Relaxed structures from a DFT study of an adatom of W on the Se face on free-standing monolayer WSSe (Janus 2H)

They can include metastable forms and reference structures, such as a clean host or a free molecule. Learned potentials proposed many of the starting structures, and made any amorphous part.

A slab (S36Se36W37), relaxed in HSE06:
109
Lattice="19.3317 0 0 -9.6658 16.7417 0 0 0 19" pbc="T T F"
Se 8.054 15.431 6.756
W 8.054 16.506 8.771
Se -0.036 1.814 8.856
Se 3.231 1.832 8.926
Se 12.88 1.832 8.926
Se 16.147 1.815 8.856
Se 6.446 1.854 8.914
Se 9.665 1.854 8.914
Se -1.61 4.637 8.888
Se 1.617 4.614 8.898
Se 4.838 4.642 8.893
Se 8.056 4.65 8.893
Se 11.273 4.643 8.893
Se 14.494 4.614 8.898
Se -3.225 7.429 8.882
Se 0.004 7.428 8.882
Se 3.229 7.442 8.881
Se 12.882 7.443 8.882
Se 6.447 7.454 8.88
Se 9.664 7.454 8.88
Se -4.834 10.233 8.891
Se -1.61 10.227 8.892
Se 1.614 10.233 8.89
Se 4.846 10.265 8.887
Se 8.056 10.273 8.878
Se 11.266 10.265 8.887
Se -6.445 13.032 8.916
Se -3.222 13.023 8.91
Se 0.001 13.023 8.91
Se 3.225 13.032 8.916
Se 6.473 13.115 8.905
Se 9.638 13.116 8.905
Se -4.84 15.81 8.933
Se -1.61 15.809 8.919
Se 1.619 15.81 8.933
Se -8.061 15.807 8.972
Se 4.842 15.808 8.971
W 1.608 2.755 10.611
W 4.836 2.793 10.604
W 8.055 2.798 10.6
W 11.275 2.793 10.604
W 14.503 2.755 10.611
W 17.721 2.781 10.6
W 0.003 5.564 10.575
W 3.227 5.579 10.578
W 6.447 5.592 10.58
W 9.664 5.592 10.58
W 12.884 5.58 10.578
W 16.108 5.565 10.576
W -1.61 8.357 10.575
W 1.614 8.364 10.575
W 4.84 8.387 10.572
W 8.055 8.395 10.569
W 11.272 8.387 10.572
W 14.497 8.364 10.575
W -6.444 11.161 10.589
W -3.221 11.151 10.59
W 0 11.151 10.59
W 3.223 11.161 10.589
W 6.46 11.202 10.58
W 9.651 11.202 10.58
W -8.05 13.946 10.627
W -4.827 13.943 10.615
W -1.61 13.944 10.608
W 1.607 13.943 10.615
W 4.83 13.946 10.627
W 8.056 14.133 10.572
W -6.432 16.738 10.648
W -3.217 16.74 10.615
W -0.004 16.74 10.615
W 3.212 16.738 10.648
W 0.053 0.009 10.746
W 16.057 0.01 10.747
S 3.227 1.877 12.147
S 6.449 1.87 12.132
S 9.662 1.87 12.132
S 12.883 1.877 12.147
S 1.622 4.642 12.106
S 14.489 4.642 12.106
S -1.61 4.653 12.104
S 4.838 4.668 12.113
S 8.055 4.67 12.112
S 11.273 4.668 12.113
S -3.225 7.428 12.098
S 0.004 7.427 12.098
S 3.231 7.445 12.098
S 12.88 7.446 12.099
S 6.449 7.461 12.097
S 9.662 7.461 12.098
S -4.834 10.215 12.109
S -1.61 10.21 12.11
S 1.614 10.215 12.109
S 4.851 10.247 12.102
S 11.26 10.247 12.102
S 8.056 10.255 12.1
S -6.435 12.997 12.137
S -3.216 13.001 12.131
S -0.005 13.001 12.131
S 3.214 12.997 12.136
S 6.494 13.069 12.102
S 9.617 13.069 12.102
S -1.61 15.804 12.139
S -0.004 1.915 12.18
S 16.115 1.915 12.18
S -7.99 15.752 12.217
S -4.81 15.8 12.151
S 1.589 15.8 12.151
S 4.77 15.752 12.217
S 8.056 15.855 12.244

A slab (S36Se36W37, charge +1, net moment 5 μB), relaxed in HSE06:
109
Lattice="19.3317 0 0 -9.6658 16.7417 0 0 0 19" pbc="T T F"
W 0.004 0.481 6.873
Se 0 1.875 8.939
Se 3.25 1.859 8.884
Se 6.456 1.857 8.9
Se 9.666 1.856 8.904
Se 12.875 1.857 8.9
Se 16.082 1.859 8.884
Se 8.058 4.648 8.904
Se 11.273 4.648 8.904
Se -1.624 4.663 8.891
Se 1.623 4.663 8.891
Se 4.843 4.653 8.899
Se 14.489 4.653 8.899
Se -3.226 7.443 8.9
Se 0 7.439 8.901
Se 3.226 7.443 8.9
Se 6.446 7.437 8.902
Se 9.666 7.435 8.903
Se 12.886 7.437 8.902
Se -4.831 10.225 8.902
Se -1.61 10.227 8.904
Se 1.61 10.227 8.904
Se 4.831 10.225 8.902
Se 8.053 10.22 8.899
Se 11.278 10.22 8.899
Se -6.437 13.007 8.896
Se -3.219 13.015 8.903
Se 0 13.016 8.905
Se 3.219 13.015 8.903
Se 6.437 13.007 8.896
Se 9.666 13.001 8.891
Se -8.034 15.799 8.881
Se -4.82 15.805 8.898
Se -1.607 15.806 8.903
Se 1.607 15.806 8.903
Se 4.82 15.805 8.898
Se 8.033 15.799 8.881
W 3.227 0.004 10.584
W 16.104 0.004 10.584
W 1.648 2.793 10.581
W 4.841 2.788 10.591
W 8.058 2.788 10.599
W 11.274 2.788 10.599
W 14.491 2.788 10.59
W 17.684 2.793 10.581
W 0 5.568 10.586
W 3.227 5.58 10.592
W 6.448 5.578 10.597
W 9.666 5.577 10.6
W 12.884 5.578 10.597
W 16.104 5.58 10.592
W -1.613 8.365 10.596
W 1.613 8.365 10.596
W 4.835 8.367 10.597
W 8.056 8.365 10.597
W 11.276 8.365 10.597
W 14.496 8.367 10.597
W -3.223 11.156 10.598
W 0 11.155 10.599
W 3.223 11.156 10.598
W 6.445 11.154 10.594
W 9.666 11.151 10.591
W 12.887 11.154 10.594
W -4.835 13.947 10.593
W -1.611 13.947 10.599
W 1.611 13.947 10.599
W 4.835 13.947 10.593
W 8.056 13.938 10.585
W 11.275 13.938 10.585
W -3.218 16.739 10.595
W 0 16.738 10.599
W 3.218 16.739 10.595
W 9.666 16.718 10.589
S 0 1.86 12.087
S 3.23 1.858 12.12
S 6.446 1.858 12.123
S 9.666 1.857 12.127
S 12.886 1.858 12.123
S 16.101 1.858 12.12
S -1.618 4.643 12.114
S 1.618 4.643 12.114
S 4.836 4.647 12.121
S 8.056 4.648 12.127
S 11.276 4.648 12.127
S 14.496 4.647 12.121
S -3.224 7.436 12.123
S 0 7.427 12.117
S 3.224 7.436 12.123
S 6.445 7.437 12.125
S 9.666 7.437 12.126
S 12.886 7.437 12.125
S -4.835 10.227 12.124
S -1.612 10.224 12.124
S 1.612 10.224 12.124
S 4.835 10.227 12.124
S 8.056 10.226 12.122
S 11.276 10.226 12.122
S -6.449 13.016 12.118
S -3.226 13.018 12.123
S 0 13.016 12.126
S 3.226 13.018 12.123
S 6.449 13.016 12.118
S 9.666 13.014 12.115
S -8.053 15.803 12.108
S -4.836 15.811 12.116
S -1.612 15.808 12.125
S 1.612 15.808 12.125
S 4.836 15.811 12.116
S 8.053 15.803 12.108

A slab (S36Se36W37, net moment 6 μB), relaxed in HSE06:
109
Lattice="19.3317 0 0 -9.6658 16.7417 0 0 0 19" pbc="T T F"
W 8.056 13.949 6.896
Se 6.411 13.001 8.831
Se 9.701 13.001 8.832
Se 8.056 15.85 8.831
Se 0.006 1.87 8.872
Se 3.227 1.864 8.879
Se 6.446 1.86 8.883
Se 9.665 1.861 8.883
Se 12.884 1.864 8.879
Se 16.105 1.87 8.872
Se 4.834 4.65 8.883
Se 8.056 4.648 8.883
Se 11.277 4.65 8.883
Se -1.61 4.652 8.88
Se 1.613 4.653 8.881
Se 14.499 4.653 8.881
Se -3.22 7.441 8.882
Se 0 7.441 8.882
Se 3.221 7.438 8.881
Se 6.444 7.435 8.879
Se 9.668 7.435 8.879
Se 12.891 7.438 8.881
Se -4.83 10.229 8.88
Se -1.61 10.23 8.882
Se 1.61 10.229 8.88
Se 4.827 10.221 8.872
Se 8.056 10.217 8.864
Se 11.284 10.221 8.872
Se -6.431 13.02 8.872
Se -3.218 13.02 8.881
Se -0.002 13.02 8.881
Se 3.211 13.02 8.872
Se -8.042 15.818 8.864
Se -4.826 15.813 8.879
Se -1.61 15.812 8.883
Se 1.606 15.813 8.879
Se 4.822 15.818 8.865
W 8.056 13.951 10.524
W 0.01 0.003 10.559
W 3.226 0.001 10.57
W 6.446 0 10.576
W 9.666 0 10.576
W 12.885 0.002 10.57
W 16.102 0.003 10.559
W -1.61 2.787 10.568
W 1.614 2.792 10.572
W 4.835 2.79 10.576
W 8.056 2.79 10.578
W 11.277 2.79 10.576
W 14.498 2.792 10.572
W -3.221 5.58 10.575
W 0.001 5.58 10.575
W 3.223 5.58 10.576
W 6.445 5.579 10.576
W 9.667 5.579 10.576
W 12.889 5.58 10.576
W -4.832 8.37 10.575
W -1.61 8.37 10.576
W 1.612 8.37 10.575
W 4.833 8.368 10.572
W 8.056 8.367 10.57
W 11.278 8.368 10.572
W -6.445 11.162 10.569
W -3.221 11.161 10.575
W 0.001 11.161 10.575
W 3.225 11.162 10.568
W 6.446 11.151 10.559
W 9.665 11.151 10.559
W -8.047 13.957 10.559
W -4.83 13.952 10.572
W -1.61 13.951 10.576
W 1.61 13.952 10.572
W 4.827 13.957 10.559
S 0.002 1.854 12.093
S 3.222 1.859 12.1
S 6.445 1.86 12.103
S 9.667 1.86 12.104
S 12.889 1.859 12.1
S 16.11 1.854 12.093
S -1.61 4.645 12.099
S 1.611 4.649 12.101
S 14.5 4.649 12.101
S 4.834 4.65 12.103
S 8.056 4.65 12.103
S 11.278 4.65 12.103
S -3.221 7.44 12.102
S 0.001 7.44 12.102
S 3.223 7.441 12.101
S 6.445 7.441 12.1
S 9.666 7.441 12.1
S 12.888 7.441 12.102
S -4.836 10.233 12.099
S -1.61 10.231 12.102
S 1.616 10.233 12.099
S 4.839 10.233 12.093
S 8.056 10.232 12.09
S 11.272 10.233 12.093
S -6.448 13.025 12.093
S -3.222 13.021 12.102
S 0.002 13.021 12.102
S 3.228 13.025 12.093
S 6.455 13.027 12.062
S 9.656 13.027 12.062
S -8.055 15.811 12.09
S -4.833 15.811 12.1
S -1.61 15.811 12.103
S 1.613 15.811 12.1
S 4.835 15.81 12.09
S 8.056 15.8 12.062

A slab (S36Se36W37, net moment 6 μB), relaxed in HSE06:
109
Lattice="19.3317 0 0 -9.6658 16.7417 0 0 0 19" pbc="T T F"
W -9.66 16.738 6.891
Se 0.004 1.896 8.836
Se -8.017 15.79 8.837
Se 8.026 15.79 8.836
Se 3.238 1.865 8.869
Se 6.454 1.86 8.884
Se 9.67 1.858 8.888
Se 12.886 1.86 8.884
Se 16.102 1.865 8.869
Se 8.06 4.649 8.888
Se 11.28 4.649 8.888
Se -1.612 4.66 8.876
Se 1.62 4.659 8.876
Se 4.842 4.652 8.884
Se 14.499 4.652 8.884
Se -3.219 7.442 8.886
Se 0.004 7.441 8.885
Se 3.227 7.442 8.886
Se 6.448 7.438 8.888
Se 9.67 7.437 8.888
Se 12.892 7.438 8.888
Se -4.826 10.226 8.886
Se -1.606 10.229 8.887
Se 1.614 10.229 8.887
Se 4.835 10.226 8.886
Se 8.058 10.223 8.884
Se 11.282 10.223 8.884
Se -6.433 13.009 8.876
Se -3.215 13.018 8.885
Se 0.004 13.018 8.887
Se 3.224 13.018 8.885
Se 6.441 13.009 8.876
Se 9.67 13.005 8.869
Se -4.816 15.808 8.876
Se -1.603 15.809 8.886
Se 1.612 15.809 8.886
Se 4.825 15.808 8.876
W -9.662 16.739 10.529
W 3.234 0.003 10.563
W 16.107 0.003 10.563
W 1.623 2.792 10.562
W 4.84 2.79 10.574
W 8.06 2.788 10.581
W 11.28 2.788 10.581
W 14.5 2.79 10.574
W 17.717 2.792 10.563
W -3.22 5.58 10.577
W 0.004 5.576 10.573
W 3.228 5.58 10.577
W 6.449 5.579 10.581
W 9.67 5.578 10.583
W 12.891 5.579 10.581
W -4.829 8.368 10.581
W -1.607 8.369 10.58
W 1.615 8.368 10.58
W 4.837 8.368 10.581
W 8.059 8.367 10.581
W 11.281 8.367 10.581
W -6.439 11.156 10.577
W -3.218 11.159 10.58
W 0.004 11.159 10.582
W 3.226 11.159 10.58
W 6.447 11.156 10.577
W 9.67 11.155 10.574
W -1.607 13.949 10.58
W 1.615 13.949 10.58
W 8.06 13.94 10.563
W 11.28 13.94 10.563
W -4.831 13.95 10.573
W 4.839 13.95 10.573
W -3.215 16.74 10.577
W 0.004 16.74 10.581
W 3.224 16.74 10.577
S 0.004 1.847 12.067
S 3.224 1.857 12.094
S 6.447 1.858 12.104
S 9.67 1.858 12.108
S 12.893 1.858 12.104
S 16.116 1.857 12.094
S -1.608 4.642 12.097
S 1.616 4.642 12.097
S 4.836 4.647 12.104
S 8.059 4.648 12.109
S 11.281 4.648 12.109
S 14.504 4.647 12.104
S -3.217 7.437 12.106
S 0.004 7.434 12.104
S 3.226 7.437 12.106
S 6.448 7.439 12.108
S 9.67 7.439 12.109
S 12.892 7.439 12.108
S -4.83 10.23 12.106
S -1.607 10.228 12.107
S 1.616 10.228 12.107
S 4.838 10.23 12.106
S 8.06 10.23 12.104
S 11.28 10.23 12.104
S -6.445 13.021 12.098
S -3.222 13.021 12.104
S 0.004 13.02 12.107
S 3.23 13.021 12.104
S 6.454 13.021 12.098
S 9.67 13.021 12.094
S -8.06 15.815 12.067
S -4.834 15.813 12.098
S -1.608 15.81 12.106
S 1.616 15.81 12.106
S 4.842 15.813 12.098
S 8.069 15.815 12.067

A slab (S36Se36W37, net moment 6 μB), relaxed in HSE06:
109
Lattice="19.3317 0 0 -9.6658 16.7417 0 0 0 19" pbc="T T F"
W 0 0.001 6.896
Se 0 1.9 8.83
Se -8.02 15.792 8.83
Se 8.02 15.792 8.83
Se 3.235 1.868 8.864
Se 6.45 1.862 8.88
Se 9.666 1.861 8.884
Se 12.882 1.862 8.88
Se 16.097 1.868 8.864
Se -1.616 4.662 8.872
Se 1.617 4.662 8.872
Se 4.838 4.655 8.88
Se 8.057 4.651 8.884
Se 11.276 4.651 8.884
Se 14.495 4.655 8.88
Se -3.223 7.444 8.882
Se 0 7.443 8.881
Se 3.223 7.444 8.882
Se 6.445 7.441 8.884
Se 9.666 7.439 8.884
Se 12.888 7.441 8.884
Se -4.83 10.229 8.882
Se -1.61 10.232 8.883
Se 1.61 10.232 8.883
Se 4.831 10.229 8.882
Se 8.054 10.225 8.88
Se 11.278 10.225 8.88
Se -6.436 13.011 8.872
Se -3.22 13.02 8.881
Se 0 13.021 8.883
Se 3.22 13.02 8.881
Se 6.437 13.011 8.872
Se 9.666 13.007 8.864
Se -4.82 15.811 8.872
Se -1.607 15.811 8.882
Se 1.608 15.811 8.882
Se 4.821 15.811 8.872
W 0 0 10.523
W 3.229 0.006 10.558
W 6.447 0.001 10.573
W 9.666 0 10.577
W 12.885 0.001 10.573
W 16.103 0.006 10.558
W 1.62 2.794 10.558
W 4.837 2.792 10.57
W 8.056 2.791 10.577
W 11.276 2.791 10.577
W 14.496 2.792 10.57
W 17.712 2.794 10.558
W -3.224 5.583 10.573
W 0 5.578 10.569
W 3.224 5.583 10.573
W 6.445 5.581 10.577
W 9.666 5.581 10.579
W 12.887 5.581 10.577
W -4.833 8.371 10.577
W -1.611 8.371 10.576
W 1.611 8.371 10.576
W 4.833 8.371 10.577
W 8.055 8.37 10.577
W 11.277 8.37 10.577
W -6.443 11.159 10.573
W -3.222 11.161 10.576
W 0 11.161 10.578
W 3.222 11.161 10.576
W 6.443 11.159 10.573
W 9.666 11.157 10.57
W 8.057 13.942 10.558
W 11.276 13.942 10.558
W -4.835 13.953 10.569
W -1.611 13.952 10.576
W 1.611 13.952 10.576
W 4.835 13.953 10.569
S 0 1.848 12.061
S 3.221 1.859 12.09
S 6.443 1.86 12.1
S 9.666 1.86 12.104
S 12.889 1.86 12.1
S 16.112 1.859 12.09
S -1.612 4.644 12.093
S 1.612 4.644 12.093
S 4.832 4.65 12.1
S 14.5 4.65 12.1
S 8.055 4.65 12.104
S 11.277 4.65 12.104
S -3.221 7.44 12.102
S 0 7.436 12.099
S 3.222 7.44 12.102
S 6.444 7.441 12.104
S 9.666 7.441 12.104
S 12.888 7.441 12.104
S -4.833 10.232 12.102
S -1.611 10.231 12.103
S 1.612 10.231 12.103
S 4.834 10.232 12.102
S 8.056 10.232 12.1
S 11.276 10.232 12.1
S -6.45 13.024 12.093
S -3.226 13.024 12.1
S 0 13.022 12.103
S 3.226 13.024 12.1
S 6.45 13.024 12.093
S 9.666 13.023 12.09
S -8.065 15.818 12.061
S -4.838 15.816 12.093
S -1.612 15.812 12.102
S 1.612 15.812 12.102
S 4.838 15.816 12.093
S 8.065 15.818 12.061

A slab (S36Se36W37, charge -1, net moment 7 μB), relaxed in HSE06:
109
Lattice="19.3317 0 0 -9.6658 16.7417 0 0 0 19" pbc="T T F"
W 0.001 0 6.916
Se 0.001 1.909 8.814
Se 3.237 1.869 8.844
Se 16.096 1.868 8.844
Se 9.666 13.005 8.845
Se -8.013 15.787 8.814
Se 8.013 15.787 8.814
Se 6.451 1.862 8.864
Se 9.666 1.861 8.868
Se 12.881 1.862 8.864
Se -1.618 4.664 8.854
Se 1.618 4.664 8.855
Se 4.838 4.656 8.864
Se 8.057 4.651 8.869
Se 11.275 4.651 8.869
Se 14.493 4.656 8.863
Se -3.223 7.445 8.866
Se 0 7.445 8.865
Se 3.223 7.445 8.866
Se 6.445 7.44 8.868
Se 9.666 7.439 8.869
Se 12.887 7.44 8.868
Se -4.83 10.228 8.866
Se -1.61 10.232 8.867
Se 1.61 10.232 8.867
Se 4.83 10.228 8.866
Se 8.053 10.224 8.864
Se 11.278 10.224 8.864
Se -6.436 13.009 8.855
Se -3.219 13.02 8.865
Se 0 13.021 8.867
Se 3.218 13.019 8.865
Se 6.436 13.009 8.855
Se -4.818 15.811 8.855
Se -1.607 15.811 8.866
Se 1.607 15.811 8.866
Se 4.818 15.811 8.854
W 0 0 10.501
W 3.232 0.009 10.536
W 16.1 0.008 10.535
W 1.624 2.795 10.536
W 17.709 2.794 10.536
W 0 5.579 10.55
W 8.057 13.939 10.536
W 11.274 13.939 10.536
W 4.834 13.952 10.55
W 6.447 0 10.553
W 9.666 0 10.56
W 12.884 0 10.553
W 4.837 2.792 10.552
W 8.056 2.791 10.559
W 11.276 2.791 10.559
W 14.496 2.792 10.551
W -3.224 5.584 10.553
W 3.224 5.583 10.553
W 6.445 5.581 10.559
W 9.666 5.581 10.562
W 12.886 5.581 10.559
W -4.833 8.371 10.56
W -1.611 8.371 10.557
W 1.611 8.371 10.557
W 4.833 8.371 10.56
W 8.055 8.369 10.559
W 11.277 8.369 10.559
W -6.443 11.158 10.553
W -3.222 11.161 10.557
W 0 11.161 10.56
W 3.222 11.161 10.557
W 6.442 11.158 10.553
W 9.665 11.157 10.552
W -4.835 13.952 10.55
W -1.61 13.952 10.557
W 1.61 13.952 10.557
S 0 1.85 12.033
S -8.064 15.817 12.033
S 8.064 15.817 12.033
S 3.22 1.859 12.067
S 6.443 1.859 12.078
S 9.666 1.861 12.083
S 12.889 1.86 12.078
S 16.112 1.859 12.066
S -1.613 4.643 12.069
S 1.612 4.643 12.07
S 11.278 4.65 12.084
S 4.832 4.651 12.078
S 8.054 4.65 12.084
S 14.5 4.65 12.078
S -3.221 7.439 12.081
S 0 7.437 12.077
S 3.22 7.44 12.081
S 6.444 7.44 12.083
S 9.666 7.442 12.084
S 12.887 7.441 12.083
S -4.833 10.233 12.081
S -1.612 10.231 12.082
S 1.612 10.23 12.082
S 4.833 10.233 12.081
S 8.054 10.232 12.078
S 11.277 10.232 12.078
S -6.451 13.024 12.07
S -3.225 13.023 12.077
S 0 13.023 12.082
S 3.225 13.024 12.077
S 6.45 13.024 12.07
S 9.666 13.024 12.067
S -4.838 15.817 12.07
S -1.613 15.811 12.081
S 1.613 15.811 12.081
S 4.839 15.817 12.07

A slab (S36Se36W37, charge +1, net moment 5 μB), relaxed in r2SCAN+rVV10:
109
Lattice="19.4011 0 0 -9.7005 16.8018 0 0 0 19" pbc="T T F"
W 0.004 0.341 6.925
Se 3.265 1.873 8.819
Se 6.481 1.87 8.84
Se 9.701 1.868 8.844
Se 12.921 1.87 8.84
Se 16.137 1.873 8.82
Se -1.632 4.684 8.83
Se 1.631 4.683 8.83
Se 4.862 4.676 8.837
Se 8.088 4.67 8.842
Se 11.314 4.67 8.843
Se 14.54 4.676 8.838
Se -3.237 7.475 8.839
Se 0 7.47 8.839
Se 3.238 7.475 8.838
Se 6.47 7.47 8.841
Se 9.701 7.467 8.841
Se 12.932 7.47 8.841
Se -4.848 10.267 8.84
Se -1.616 10.269 8.842
Se 1.616 10.269 8.842
Se 4.848 10.267 8.84
Se 8.081 10.262 8.837
Se 11.319 10.262 8.837
Se -6.459 13.059 8.834
Se -3.23 13.069 8.842
Se 0 13.068 8.844
Se 3.231 13.068 8.842
Se 6.459 13.058 8.834
Se 9.701 13.054 8.826
Se -8.049 15.857 8.811
Se -4.834 15.869 8.836
Se -1.611 15.869 8.843
Se 1.612 15.869 8.843
Se 4.835 15.869 8.836
Se 8.051 15.856 8.811
Se -0.001 1.903 8.862
W 3.242 0.013 10.527
W 6.473 0.004 10.54
W 9.701 0.003 10.544
W 12.93 0.004 10.54
W 16.16 0.012 10.527
W 1.657 2.803 10.523
W 4.86 2.805 10.533
W 8.088 2.805 10.543
W 11.314 2.805 10.543
W 14.542 2.805 10.534
W 17.745 2.804 10.525
W 0 5.592 10.528
W 3.241 5.606 10.534
W 6.472 5.604 10.54
W 9.701 5.603 10.543
W 12.929 5.604 10.541
W 16.161 5.606 10.536
W -4.853 8.402 10.54
W -1.619 8.4 10.539
W 1.619 8.4 10.539
W 4.853 8.402 10.54
W 8.085 8.401 10.54
W 11.316 8.401 10.54
W -3.234 11.202 10.541
W 0 11.201 10.542
W 3.235 11.202 10.541
W 6.468 11.199 10.537
W 9.7 11.197 10.532
W 12.933 11.199 10.537
W -4.852 14.004 10.536
W -1.616 14.003 10.543
W 1.617 14.003 10.543
W 4.853 14.003 10.536
W 8.086 13.992 10.526
W 11.316 13.992 10.526
W 9.7 16.789 10.523
S 0 1.869 12.032
S -8.085 15.869 12.046
S 8.085 15.869 12.047
S 3.243 1.871 12.067
S 6.47 1.871 12.07
S 9.701 1.87 12.075
S 12.932 1.871 12.07
S 16.159 1.871 12.068
S -1.623 4.663 12.06
S 1.624 4.662 12.059
S 4.854 4.67 12.067
S 8.085 4.671 12.074
S 11.316 4.671 12.074
S 14.547 4.67 12.068
S -3.236 7.468 12.07
S 0 7.458 12.063
S 3.236 7.468 12.069
S 6.469 7.47 12.072
S 9.701 7.47 12.073
S 12.932 7.47 12.072
S -4.853 10.27 12.07
S -1.617 10.266 12.071
S 1.618 10.266 12.071
S 4.852 10.269 12.07
S 8.085 10.269 12.068
S 11.315 10.269 12.068
S -6.473 13.069 12.064
S -3.237 13.071 12.069
S 0 13.068 12.073
S 3.238 13.071 12.07
S 6.474 13.069 12.064
S 9.7 13.067 12.06
S -4.853 15.874 12.064
S -1.617 15.87 12.074
S 1.618 15.87 12.074
S 4.853 15.873 12.064

A slab (S36Se36W37, charge +1, net moment 5 μB), relaxed in rev-vdW-DF2:
109
Lattice="19.4273 0 0 -9.7137 16.8245 0 0 0 19" pbc="T T F"
W -9.711 16.822 7.125
Se 0.002 2.049 8.471
Se -7.935 15.798 8.47
Se 7.94 15.798 8.471
Se 3.274 1.887 8.551
Se 6.5 1.873 8.599
Se 9.717 1.869 8.613
Se 12.933 1.873 8.6
Se 16.158 1.887 8.551
Se -1.638 4.716 8.58
Se 1.644 4.716 8.58
Se 4.875 4.688 8.599
Se 8.103 4.675 8.613
Se 11.33 4.675 8.613
Se 14.558 4.688 8.6
Se -3.239 7.489 8.61
Se 0.003 7.49 8.608
Se 3.245 7.489 8.61
Se 6.48 7.475 8.613
Se 9.716 7.47 8.613
Se 12.953 7.475 8.613
Se -4.845 10.27 8.61
Se -1.613 10.282 8.617
Se 1.619 10.282 8.617
Se 4.851 10.27 8.61
Se 8.091 10.259 8.599
Se 11.342 10.259 8.599
Se -6.445 13.043 8.58
Se 6.451 13.043 8.58
Se 9.717 13.045 8.551
Se -3.223 13.077 8.608
Se 0.003 13.081 8.617
Se 3.229 13.077 8.608
Se -4.804 15.885 8.58
Se -1.603 15.886 8.611
Se 1.609 15.886 8.61
Se 4.81 15.885 8.58
W -9.71 16.823 10.154
W 3.263 0.02 10.266
W 6.488 0.003 10.317
W 9.717 0.001 10.332
W 12.945 0.003 10.317
W 16.17 0.02 10.266
W 1.651 2.811 10.265
W 4.866 2.806 10.3
W 8.101 2.806 10.328
W 11.332 2.806 10.328
W 14.567 2.806 10.301
W 17.781 2.81 10.266
W 0.003 5.602 10.303
W 3.249 5.613 10.317
W 6.483 5.608 10.328
W 9.717 5.607 10.333
W 12.95 5.608 10.328
W 16.184 5.613 10.317
W -4.856 8.409 10.332
W -1.618 8.41 10.33
W 1.624 8.41 10.33
W 4.862 8.409 10.332
W 8.099 8.406 10.328
W 11.334 8.406 10.328
W -3.236 11.213 10.33
W 0.003 11.215 10.335
W 3.242 11.213 10.33
W 6.478 11.204 10.317
W 9.717 11.207 10.3
W 12.955 11.204 10.317
W -4.858 14.021 10.303
W -1.615 14.02 10.33
W 1.621 14.021 10.33
W 4.863 14.021 10.303
W 8.105 13.989 10.265
W 11.328 13.989 10.265
S 0.003 1.826 11.737
S -8.128 15.909 11.737
S 8.134 15.909 11.737
S 3.235 1.865 11.826
S 16.197 1.865 11.827
S -1.618 4.652 11.838
S 1.623 4.652 11.838
S -6.491 13.093 11.838
S 6.496 13.093 11.838
S 9.716 13.09 11.826
S -4.87 15.899 11.838
S 4.876 15.899 11.839
S 6.472 1.871 11.859
S 9.716 1.871 11.873
S 12.96 1.871 11.859
S 4.86 4.665 11.859
S 8.097 4.672 11.874
S 11.335 4.672 11.874
S 14.573 4.665 11.859
S -3.236 7.471 11.871
S 0.003 7.461 11.862
S 3.242 7.471 11.871
S 6.481 7.474 11.873
S 9.716 7.476 11.874
S 12.952 7.475 11.873
S -4.859 10.281 11.871
S -1.618 10.279 11.875
S 1.624 10.279 11.875
S 4.864 10.281 11.871
S 8.104 10.284 11.859
S 11.329 10.284 11.859
S -3.248 13.092 11.862
S 0.003 13.087 11.875
S 3.254 13.092 11.862
S -1.62 15.891 11.871
S 1.625 15.891 11.871
